Relaxed point defects in Li3PaS4 (P2/c)

Each is one defect in a periodic cell, named by the atoms that it adds and removes. Nearby atoms may have rearranged, and its site needn't be the most stable one. Unless it was free, the lattice is the bulk crystal's, which may come from another functional.

Hf in place of one Pa atom (HfLi18Pa5S24, charge -1), relaxed in r2SCAN:
48
Lattice="-6.4967 7.6234 -0.0119 2.2986 7.6234 -6.2664 -4.1981 -7.6234 -6.2784" pbc="T T T"
Li -2.39 0.767 -10.969
Pa -5.723 2.694 -10.964
Li -5.752 6.87 -10.946
S -4.619 0.938 -9.48
S -1.305 2.936 -9.497
S -4.66 8.658 -9.519
S -7.871 2.922 -9.403
S -4.755 4.636 -9.367
S -7.956 6.628 -9.339
Pa -0.331 4.874 -7.934
Li -3.647 6.917 -7.91
Li -6.811 8.51 -7.95
Li -3.644 10.365 -7.917
Li -3.589 -4.881 -7.771
Li -3.6 -0.774 -7.826
Li -3.619 2.713 -7.843
Pa -6.906 4.869 -7.765
Li -6.934 0.921 -7.736
S 0.723 6.639 -6.363
S -5.892 -4.659 -6.276
S -5.78 -0.954 -6.332
S -2.476 4.647 -6.322
S -5.766 6.664 -6.331
S -5.859 10.559 -6.296
S -2.51 12.29 -6.268
S -2.518 -2.974 -6.225
S -9.095 1.035 -6.169
S -2.613 0.958 -6.228
S -5.938 2.932 -6.189
S -2.605 8.581 -6.23
Li -1.487 6.73 -4.756
Li -4.709 -2.755 -4.735
Li -1.535 -0.917 -4.71
Li -4.852 0.809 -4.71
Hf -8.019 2.667 -4.714
Pa -1.51 2.701 -4.727
Li -4.845 4.874 -4.686
Li -4.773 8.371 -4.722
Li -4.768 12.526 -4.719
S -0.43 0.964 -3.189
S -3.65 2.965 -3.153
S -7.024 4.651 -3.214
S -3.766 -0.951 -3.111
S -0.535 4.679 -3.145
S -3.77 6.685 -3.072
Li -2.668 0.847 -1.579
Pa -2.675 4.935 -1.573
Li -5.914 6.932 -1.53

Hf in place of one Pa atom (HfLi18Pa5S24, charge +1), loosely relaxed in r2SCAN:
48
Lattice="-6.4967 7.6234 -0.0119 2.2986 7.6234 -6.2664 -4.1981 -7.6234 -6.2784" pbc="T T T"
Pa -5.696 2.645 -10.969
Li -5.504 6.247 -11.038
Li -2.438 0.693 -10.861
S -5.132 8.485 -10.063
S -4.609 0.91 -9.459
S -1.311 3.103 -9.473
S -7.834 2.891 -9.398
S -4.705 4.609 -9.38
S -8.026 6.586 -9.307
Li -3.703 -4.679 -8.041
Li -6.717 0.877 -7.853
Li -3.554 2.74 -7.894
Pa -0.367 4.974 -7.862
Li -6.992 8.472 -7.893
Li -3.62 -0.807 -7.829
Pa -6.874 4.878 -7.817
Li -3.533 6.621 -7.611
Li -3.568 10.547 -7.646
S -5.802 6.715 -6.366
S 0.822 6.7 -6.379
S -5.866 -4.689 -6.301
S -2.604 -2.999 -6.317
S -5.756 -0.995 -6.345
S -2.51 4.704 -6.28
S -2.644 8.601 -6.265
S -5.892 10.595 -6.308
S -2.627 0.972 -6.248
S -5.947 3.04 -6.156
S -2.489 12.285 -6.238
S -8.704 0.855 -5.493
Li -4.806 0.795 -4.826
Li -4.732 -2.72 -4.68
Li -1.51 -0.78 -4.741
Pa -1.538 2.713 -4.728
Hf -8.033 3.126 -4.705
Li -4.778 4.933 -4.732
Li -1.549 6.737 -4.694
Li -4.771 8.416 -4.72
Li -4.775 12.517 -4.728
S -0.412 1.007 -3.177
S -3.689 2.963 -3.161
S -0.553 4.705 -3.19
S -3.818 -0.877 -3.058
S -6.951 4.673 -3.11
S -3.767 6.716 -3.039
Li -6.015 6.677 -1.824
Li -2.663 0.909 -1.579
Pa -2.672 4.914 -1.592

Hf in place of one Pa atom (HfLi18Pa5S24, charge +3), loosely relaxed in r2SCAN:
48
Lattice="-6.4967 7.6234 -0.0119 2.2986 7.6234 -6.2664 -4.1981 -7.6234 -6.2784" pbc="T T T"
Pa -5.657 2.662 -11.039
Li -5.514 6.307 -11.024
S -7.241 9.21 -10.803
Li -2.862 0.195 -10.73
S -5.515 8.62 -9.858
S -1.463 3.174 -9.685
S -7.796 2.87 -9.457
S -4.634 0.929 -9.435
S -4.659 4.619 -9.435
S -8.057 6.492 -9.293
Li -3.686 -4.653 -8.075
Li -6.649 0.844 -8.048
Pa -6.806 4.833 -7.889
Li -3.642 -0.813 -7.793
Li -3.641 2.674 -7.813
Pa -0.296 4.971 -7.834
Li -3.492 10.514 -7.674
Li -3.481 6.599 -7.606
Li -6.98 8.284 -7.607
S -5.833 -4.643 -6.358
S -5.724 6.598 -6.363
S 0.884 6.695 -6.423
S -5.88 10.552 -6.41
S -2.491 -3.01 -6.33
S -5.856 -0.9 -6.33
S -2.563 0.938 -6.256
S -2.467 4.668 -6.345
S -2.581 8.589 -6.308
S -2.473 12.316 -6.266
S -5.885 2.859 -6.226
Li -4.808 -2.647 -4.886
Li -4.569 0.699 -4.872
Hf -7.72 3.278 -4.767
Li -4.724 8.406 -4.763
Li -1.438 -0.785 -4.742
Pa -1.492 2.721 -4.739
Li -4.624 4.942 -4.738
Li -1.64 6.736 -4.679
Li -4.701 12.389 -4.74
S -0.379 1.022 -3.197
S -3.667 2.959 -3.203
S -0.544 4.729 -3.218
S -3.793 -0.973 -3.074
S -6.877 4.775 -3.113
S -3.75 6.723 -3.09
Li -5.956 6.764 -1.871
Li -2.647 0.955 -1.62
Pa -2.666 4.933 -1.617

Hf in place of one Pa atom (HfLi18Pa5S24, atomic moments summing to 0.6 μB), loosely relaxed in r2SCAN:
48
Lattice="-6.4967 7.6234 -0.0119 2.2986 7.6234 -6.2664 -4.1981 -7.6234 -6.2784" pbc="T T T"
Pa -5.726 2.662 -10.971
Li -5.759 6.76 -10.971
Li -2.4 0.794 -10.942
S -4.617 0.922 -9.483
S -1.302 2.944 -9.498
S -4.687 8.651 -9.54
S -7.871 2.921 -9.402
S -4.753 4.62 -9.374
S -7.94 6.63 -9.353
Li -3.61 2.712 -7.855
Pa -0.328 4.9 -7.931
Li -3.645 6.874 -7.905
Li -6.831 8.529 -7.925
Li -3.628 10.397 -7.875
Li -3.614 -4.847 -7.813
Li -3.603 -0.786 -7.825
Li -6.924 0.902 -7.763
Pa -6.898 4.869 -7.777
S 0.743 6.635 -6.364
S -5.891 -4.666 -6.291
S -5.799 -0.953 -6.322
S -2.475 4.638 -6.322
S -5.777 6.652 -6.322
S -5.864 10.559 -6.309
S -2.506 12.282 -6.259
S -2.525 -2.982 -6.239
S -9.094 1.033 -6.163
S -2.606 0.95 -6.239
S -5.948 2.935 -6.192
S -2.613 8.572 -6.247
Li -1.478 6.715 -4.766
Li -4.713 -2.768 -4.745
Li -1.532 -0.91 -4.714
Li -4.84 0.825 -4.74
Hf -8.035 2.71 -4.728
Pa -1.51 2.679 -4.729
Li -4.846 4.864 -4.666
Li -4.778 8.372 -4.72
Li -4.773 12.5 -4.742
S -0.428 0.968 -3.178
S -3.656 2.958 -3.153
S -7.021 4.618 -3.216
S -0.543 4.683 -3.153
S -3.767 -0.958 -3.128
S -3.776 6.678 -3.071
Li -2.662 0.854 -1.589
Pa -2.683 4.944 -1.575
Li -5.896 6.953 -1.517

Hf in place of one Pa atom (HfLi18Pa5S24, charge +2, atomic moments summing to 0.6 μB), loosely relaxed in r2SCAN:
48
Lattice="-6.4967 7.6234 -0.0119 2.2986 7.6234 -6.2664 -4.1981 -7.6234 -6.2784" pbc="T T T"
Pa -5.699 2.649 -10.987
Li -5.558 6.185 -11.01
Li -2.572 0.708 -10.847
S -5.14 8.49 -10.15
S -4.616 0.909 -9.454
S -1.271 3.045 -9.487
S -7.832 2.907 -9.4
S -4.696 4.594 -9.372
S -7.964 6.626 -9.35
Li -3.704 -4.667 -8.052
Li -6.659 0.877 -7.941
Li -3.579 2.727 -7.868
Li -3.619 -0.812 -7.842
Pa -6.862 4.896 -7.83
Pa -0.378 4.96 -7.847
Li -7.086 8.481 -7.749
Li -3.517 6.613 -7.588
Li -3.552 10.541 -7.643
S -5.786 6.713 -6.375
S 0.818 6.687 -6.375
S -5.85 -4.678 -6.286
S -2.607 -2.944 -6.33
S -5.795 -0.969 -6.319
S -2.517 4.693 -6.28
S -2.633 8.597 -6.271
S -5.896 10.579 -6.31
S -2.617 0.965 -6.243
S -5.98 3.011 -6.163
S -2.5 12.28 -6.247
S -8.663 0.856 -5.487
Li -4.654 0.751 -4.846
Li -4.767 -2.743 -4.69
Li -1.494 -0.777 -4.728
Pa -1.526 2.723 -4.717
Hf -8.041 3.221 -4.72
Li -4.758 4.932 -4.723
Li -1.554 6.729 -4.698
Li -4.769 8.418 -4.714
Li -4.773 12.504 -4.734
S -0.417 1.012 -3.164
S -3.692 2.969 -3.163
S -0.553 4.72 -3.179
S -3.83 -0.908 -3.06
S -6.953 4.694 -3.113
S -3.768 6.719 -3.033
Li -6.02 6.68 -1.833
Li -2.66 0.915 -1.576
Pa -2.674 4.918 -1.579
